Relaxed structures: In0.3125Al0.625Ga0.0625As0.25P0.75/In0.125Al0.1875Ga0.6875As on GaAs(001)

Each layer is strained to the substrate's lattice, and an alloy is one quasirandom cell.

Bulk In0.3125Al0.625Ga0.0625As0.25P0.75, strained in its (001) plane (10 Al, 4 As, 1 Ga, 5 In and 12 P atoms), relaxed in r2SCAN+rVV10:
32
Lattice="7.9917 0 0 0 7.9917 0 0 0 11.2402" pbc="T T T"
Al 4.016 4.016 0.715
Al 7.968 4.016 0.733
Al 4.052 7.986 0.672
Al 7.93 7.985 0.687
P 2.009 4.101 2.015
As 2.005 7.88 1.969
P 5.979 0.017 2.063
P 5.978 3.987 2.099
Al 5.949 1.984 3.417
Al 5.952 6.014 3.414
In 2.036 2.005 3.457
Al 2.046 5.978 3.456
As 0.002 6.074 4.799
P 4.002 6.073 4.805
P 4.118 1.911 4.892
As 7.868 1.914 4.89
In 4.016 4.009 6.306
Al 4.056 7.971 6.26
Al 7.936 7.967 6.338
In 7.98 4.014 6.379
As 2.016 0.095 7.666
P 5.978 7.875 7.689
P 2.019 3.896 7.85
P 5.975 4.102 7.864
Ga 2.004 1.999 9.24
In 5.988 1.963 9.184
In 2.004 5.997 9.235
Al 5.986 6.019 9.188
P 4.12 5.999 10.629
P 7.867 5.998 10.627
P 0.078 2.004 10.652
P 3.917 2.003 10.652

A superlattice of the two layers (22 Al, 31 As, 18 Ga, 8 In and 17 P atoms), relaxed in r2SCAN:
96
Lattice="7.9917 0 0 0 7.9917 0 0 0 34.1471" pbc="T T T"
Al 4.058 7.975 0.595
Al 7.923 7.974 0.619
Al 4.009 4.023 0.672
Al 7.974 4.023 0.699
As 2.008 7.892 1.909
P 2.011 4.09 1.99
P 5.976 7.983 2.007
P 5.975 4.006 2.057
In 2.035 1.996 3.438
Al 5.945 1.979 3.363
Al 2.048 5.987 3.412
Al 5.948 6.014 3.394
As 0.006 6.077 4.771
P 3.996 6.076 4.781
P 4.126 1.911 4.862
As 7.857 1.913 4.859
Al 4.058 7.973 6.24
In 4.016 4.009 6.292
Al 7.933 7.969 6.316
In 7.98 4.016 6.359
As 2.014 0.097 7.65
P 5.978 7.875 7.675
P 2.017 3.897 7.845
P 5.978 4.105 7.858
Ga 2.003 1.995 9.24
In 5.989 1.961 9.181
In 2.002 6.005 9.233
Al 5.987 6.025 9.187
P 4.122 6.009 10.635
P 7.864 6.009 10.637
P 0.076 1.993 10.662
P 3.918 1.993 10.657
Al 4.051 7.985 11.946
Al 4.02 4.015 11.951
Al 7.964 4.016 11.971
Al 7.929 7.984 11.968
P 2.01 4.11 13.236
P 5.977 3.978 13.342
As 2.008 7.877 13.265
P 5.974 0.021 13.357
In 2.043 2.04 14.708
Al 5.944 2.002 14.711
Al 2.05 5.945 14.729
Al 5.943 5.99 14.677
P 4.01 5.979 16.093
As 7.981 5.988 16.071
P 4.094 2.004 16.188
As 7.895 1.994 16.172
Ga 4.026 4.012 17.488
Ga 7.971 4.018 17.519
Ga 4.014 7.968 17.471
Ga 7.983 7.961 17.54
As 1.997 4.001 18.899
As 6.002 4.024 18.941
As 2.018 7.981 18.931
As 5.982 7.96 18.952
Al 1.988 2.011 20.335
Ga 6.001 2.007 20.321
Al 1.989 5.974 20.353
Ga 5.999 5.981 20.398
As 4.007 2.085 21.71
As 7.974 1.993 21.779
As 3.984 5.902 21.764
As 0.006 5.995 21.828
Ga 4.022 3.973 23.249
Ga 7.973 3.976 23.241
In 4.014 0.018 23.263
Ga 7.962 0.017 23.252
As 2 3.897 24.63
As 1.893 0.099 24.725
As 6 3.993 24.727
As 6.084 7.988 24.819
Al 1.978 2.02 26.187
Ga 6.014 2.016 26.205
In 1.982 5.97 26.19
Ga 6.016 5.972 26.212
As 0.007 2.024 27.648
As 3.99 2 27.609
As 4.085 5.996 27.705
As 7.907 5.98 27.744
Ga 4.014 0.027 29.089
Ga 7.977 0.03 29.095
Ga 4.009 3.974 29.083
Ga 7.981 3.976 29.122
As 1.999 0.011 30.514
As 5.995 0.034 30.538
As 2.007 3.992 30.518
As 5.987 3.965 30.522
Al 1.997 5.995 31.935
Ga 5.994 5.981 31.901
Al 1.997 2.003 31.957
Ga 5.994 2.014 31.985
As 4.015 5.98 33.335
As 7.97 5.978 33.349
As 0.003 2.021 33.409
As 3.991 2.02 33.394
